Relaxed structures: I4/mcm Zr2Si(001) on I41md NbP(001)

1 cell of Zr2Si(001) on 4 of NbP(001), with [010] along [010]; the film is strained by +0.8% and +0.8% in the plane and −0.3% along its normal. The learned potential PET-MAD placed the film on the substrate, for up to three pairs of terminations. DFT then relaxed up to 6 Å on each side of the interface, with the rest of the substrate held and the rest of the film rigid, and the same atoms of each slab alone.

The interface (20 Nb, 20 P, 10 Si and 20 Zr atoms), relaxed in r2SCAN+rVV10:
70
Lattice="6.6686 0 0 0 6.6686 0 0 0 40.32" pbc="T T F"
P 1.668 1.659 7.245
P 5.002 1.659 7.245
P 1.668 4.993 7.245
P 5.002 4.993 7.245
Nb 0.003 3.326 8.128
Nb 3.338 3.326 8.128
Nb 0.003 6.66 8.128
Nb 3.338 6.66 8.128
P 0.002 1.66 10.065
P 3.336 1.66 10.065
P 0.002 4.994 10.065
P 3.336 4.994 10.065
Nb 1.668 3.328 11.03
Nb 5.003 3.328 11.03
Nb 1.668 6.662 11.03
Nb 5.003 6.662 11.03
P 0 0 12.92
P 3.334 0 12.92
P 0 3.334 12.92
P 3.334 3.334 12.92
Nb 1.667 1.667 13.863
Nb 5.002 1.667 13.863
Nb 1.667 5.002 13.863
Nb 5.002 5.002 13.863
P 1.666 0.001 15.771
P 4.998 0 15.771
P 1.664 3.335 15.771
P 5 3.334 15.771
Nb 3.33 1.669 16.72
Nb 6.664 1.666 16.72
Nb 0 5.003 16.72
Nb 3.334 5 16.72
P 1.66 1.665 18.645
P 4.995 1.671 18.645
P 1.667 4.999 18.645
P 5.002 5.005 18.645
Nb 6.665 0.001 19.429
Nb 3.331 3.335 19.43
Nb 3.33 0.001 19.543
Nb 6.665 3.335 19.544
Zr 1.304 1.324 21.49
Zr 4.637 2.012 21.489
Zr 2.021 4.659 21.489
Zr 5.354 5.348 21.489
Si 3.328 0.001 22.825
Si 6.663 3.336 22.822
Zr 5.622 1.04 24.187
Zr 2.287 2.298 24.186
Zr 4.368 4.373 24.186
Zr 1.033 5.632 24.186
Si 3.328 0.001 25.504
Si 6.662 3.336 25.511
Zr 1.053 1.052 26.797
Zr 4.375 2.278 26.793
Zr 2.278 4.396 26.796
Zr 5.604 5.62 26.796
Si 3.328 0.002 28.117
Si 6.662 3.335 28.107
Zr 5.615 1.049 29.442
Zr 2.281 2.289 29.443
Zr 4.376 4.382 29.445
Zr 1.038 5.625 29.443
Si 3.326 0.004 30.714
Si 6.662 3.336 30.714
Zr 1.102 1.11 32.062
Zr 4.433 2.231 32.061
Zr 2.218 4.445 32.06
Zr 5.554 5.562 32.058
Si 3.328 0.004 33.151
Si 6.66 3.338 33.151

The strained slab of I4/mcm Zr2Si(001) alone (10 Si and 20 Zr atoms), relaxed in r2SCAN+rVV10:
30
Lattice="6.6686 0 0 0 6.6686 0 0 0 25.6" pbc="T T F"
Zr 1.045 1.059 7.028
Zr 4.379 2.277 7.029
Zr 2.262 4.393 7.029
Zr 5.598 5.611 7.029
Si 3.321 0.001 8.204
Si 6.655 3.335 8.202
Zr 5.594 1.062 9.532
Zr 2.258 2.274 9.532
Zr 4.383 4.396 9.532
Zr 1.048 5.607 9.532
Si 3.321 0 10.882
Si 6.655 3.335 10.889
Zr 1.046 1.051 12.203
Zr 4.368 2.277 12.198
Zr 2.271 4.395 12.201
Zr 5.597 5.618 12.202
Si 3.321 0 13.523
Si 6.655 3.334 13.513
Zr 5.608 1.048 14.848
Zr 2.274 2.288 14.849
Zr 1.031 5.624 14.848
Zr 4.369 4.381 14.851
Si 3.32 0.003 16.12
Si 6.655 3.335 16.12
Zr 1.095 1.109 17.468
Zr 4.426 2.23 17.466
Zr 2.211 4.444 17.466
Zr 5.547 5.561 17.464
Si 3.321 0.003 18.557
Si 6.653 3.337 18.557

The interface (20 Nb, 20 P, 10 Si and 20 Zr atoms), relaxed in r2SCAN+rVV10:
70
Lattice="6.6686 0 0 0 6.6686 0 0 0 38.4" pbc="T T F"
P 1.668 1.659 6.501
P 5.002 1.659 6.501
P 1.668 4.993 6.501
P 5.002 4.993 6.501
Nb 0.003 3.326 7.384
Nb 3.338 3.326 7.384
Nb 0.003 6.66 7.384
Nb 3.338 6.66 7.384
P 0.002 1.66 9.321
P 3.336 1.66 9.321
P 0.002 4.994 9.321
P 3.336 4.994 9.321
Nb 1.668 3.328 10.286
Nb 5.003 3.328 10.286
Nb 1.668 6.662 10.286
Nb 5.003 6.662 10.286
P 0 0 12.176
P 3.334 0 12.176
P 0 3.334 12.176
P 3.334 3.334 12.176
Nb 1.667 1.667 13.119
Nb 5.002 1.667 13.119
Nb 1.667 5.002 13.119
Nb 5.002 5.002 13.119
P 1.669 0.005 15.021
P 1.665 3.33 15.021
P 4.999 3.339 15.021
P 5.004 6.664 15.021
Nb 3.346 1.665 15.983
Nb 6.656 1.67 15.983
Nb 0.012 5.004 15.983
Nb 3.322 4.999 15.983
P 1.667 1.667 17.827
P 5.001 5.001 17.827
P 5.001 1.667 17.915
P 1.667 5.002 17.914
Nb 6.621 0.053 18.819
Nb 3.381 3.281 18.819
Nb 0.047 3.388 18.819
Nb 3.287 6.615 18.819
Si 1.667 1.667 20.271
Si 5.001 5.001 20.271
Zr 3.956 0.623 21.571
Zr 6.047 2.711 21.571
Zr 2.713 3.956 21.572
Zr 0.622 6.045 21.571
Si 1.667 1.666 22.867
Si 5.002 5.001 22.866
Zr 6.056 0.613 24.159
Zr 3.947 2.72 24.159
Zr 0.612 3.947 24.159
Zr 2.722 6.054 24.159
Si 1.667 1.666 25.473
Si 5.002 5.001 25.483
Zr 3.943 0.616 26.796
Zr 6.061 2.717 26.797
Zr 2.715 3.943 26.793
Zr 0.617 6.061 26.796
Si 1.669 1.666 28.128
Si 5.002 5 28.122
Zr 6.066 0.602 29.464
Zr 3.936 2.733 29.462
Zr 0.603 3.936 29.464
Zr 2.733 6.066 29.465
Si 1.666 1.668 30.742
Si 5.002 5.001 30.745
Zr 3.952 0.623 31.947
Zr 6.051 2.713 31.949
Zr 2.713 3.952 31.947
Zr 0.613 6.055 31.948

The strained slab of I4/mcm Zr2Si(001) alone (10 Si and 20 Zr atoms), relaxed in r2SCAN+rVV10:
30
Lattice="6.6686 0 0 0 6.6686 0 0 0 25.6" pbc="T T F"
Si 1.668 1.664 7.035
Si 5.003 4.998 7.034
Zr 3.899 0.561 8.142
Zr 6.106 2.768 8.142
Zr 2.772 3.895 8.142
Zr 0.565 6.102 8.142
Si 1.668 1.664 9.462
Si 5.003 4.999 9.462
Zr 6.05 0.616 10.75
Zr 0.62 3.951 10.75
Zr 3.956 2.712 10.75
Zr 2.717 6.046 10.75
Si 1.668 1.663 12.077
Si 5.003 4.998 12.087
Zr 3.945 0.613 13.399
Zr 6.063 2.714 13.401
Zr 2.716 3.94 13.396
Zr 0.619 6.058 13.399
Si 1.67 1.664 14.731
Si 5.003 4.998 14.725
Zr 6.067 0.6 16.067
Zr 3.938 2.731 16.066
Zr 0.604 3.934 16.068
Zr 2.734 6.064 16.069
Si 1.668 1.666 17.346
Si 5.003 4.999 17.348
Zr 3.953 0.621 18.551
Zr 6.052 2.711 18.552
Zr 2.715 3.949 18.55
Zr 0.614 6.053 18.551

The interface (20 Nb, 20 P, 10 Si and 20 Zr atoms), relaxed in r2SCAN+rVV10:
70
Lattice="6.6686 0 0 0 6.6686 0 0 0 40.32" pbc="T T F"
P 1.668 1.659 6.919
P 5.002 1.659 6.919
P 1.668 4.993 6.919
P 5.002 4.993 6.919
Nb 0.003 3.326 7.801
Nb 3.338 3.326 7.801
Nb 0.003 6.66 7.801
Nb 3.338 6.66 7.801
P 0.002 1.66 9.738
P 3.336 1.66 9.738
P 0.002 4.994 9.738
P 3.336 4.994 9.738
Nb 1.668 3.328 10.704
Nb 5.003 3.328 10.704
Nb 1.668 6.662 10.704
Nb 5.003 6.662 10.704
P 0 0 12.594
P 3.334 0 12.594
P 0 3.334 12.594
P 3.334 3.334 12.594
Nb 1.667 1.667 13.537
Nb 5.002 1.667 13.537
Nb 1.667 5.002 13.537
Nb 5.002 5.002 13.537
P 1.676 0.013 15.44
P 5.009 0.007 15.435
P 1.679 3.331 15.431
P 5.013 3.339 15.436
Nb 0.012 1.679 16.399
Nb 3.349 1.679 16.402
Nb 0.028 5.003 16.387
Nb 3.326 5.003 16.376
P 5.007 5.018 18.209
P 5.027 1.672 18.322
P 1.68 4.96 18.332
P 1.67 1.721 18.359
Nb 0.056 6.65 19.139
Nb 3.349 0.026 19.155
Nb 6.614 3.333 19.229
Nb 3.371 3.385 19.235
Si 5.061 5.235 20.642
Zr 6.147 1.037 21.79
Zr 0.782 4.412 21.832
Zr 3.979 3.116 21.989
Zr 2.836 6.575 21.953
Si 1.696 2.126 23.204
Si 5.12 5.417 23.162
Zr 4.032 1.046 24.474
Zr 6.13 3.163 24.491
Zr 2.81 4.403 24.486
Zr 0.697 6.493 24.474
Si 1.746 2.112 25.79
Si 5.092 5.449 25.821
Zr 6.131 1.056 27.113
Zr 4.034 3.174 27.116
Zr 0.691 4.398 27.116
Zr 2.81 6.499 27.117
Si 1.75 2.114 28.449
Si 5.085 5.449 28.409
Zr 4.029 1.063 29.768
Zr 6.141 3.167 29.772
Zr 2.801 4.394 29.769
Zr 0.698 6.505 29.768
Si 5.083 5.451 31.022
Si 1.75 2.116 31.088
Zr 6.147 1.019 32.303
Zr 4.016 3.213 32.307
Zr 0.648 4.384 32.306
Zr 2.846 6.515 32.303
Si 5.081 5.454 33.472

The strained slab of I4/mcm Zr2Si(001) alone (10 Si and 20 Zr atoms), relaxed in r2SCAN+rVV10:
30
Lattice="6.6686 0 0 0 6.6686 0 0 0 25.92" pbc="T T F"
Si 5.16 5.54 6.584
Zr 6.231 1.117 7.76
Zr 4.086 3.294 7.759
Zr 0.737 4.466 7.759
Zr 2.913 6.612 7.76
Si 1.825 2.205 8.961
Si 5.159 5.539 9.016
Zr 4.104 1.149 10.296
Zr 6.214 3.261 10.296
Zr 2.88 4.485 10.296
Zr 0.769 6.594 10.296
Si 1.825 2.205 11.647
Si 5.159 5.539 11.655
Zr 6.207 1.147 12.956
Zr 4.109 3.265 12.96
Zr 0.767 4.488 12.96
Zr 2.885 6.589 12.961
Si 1.825 2.205 14.292
Si 5.16 5.539 14.252
Zr 4.104 1.154 15.612
Zr 6.217 3.257 15.616
Zr 2.876 4.485 15.612
Zr 0.773 6.596 15.611
Si 1.825 2.206 16.931
Si 5.158 5.542 16.866
Zr 6.222 1.109 18.146
Zr 0.724 4.474 18.149
Zr 2.921 6.606 18.146
Zr 4.092 3.304 18.151
Si 5.156 5.544 19.315
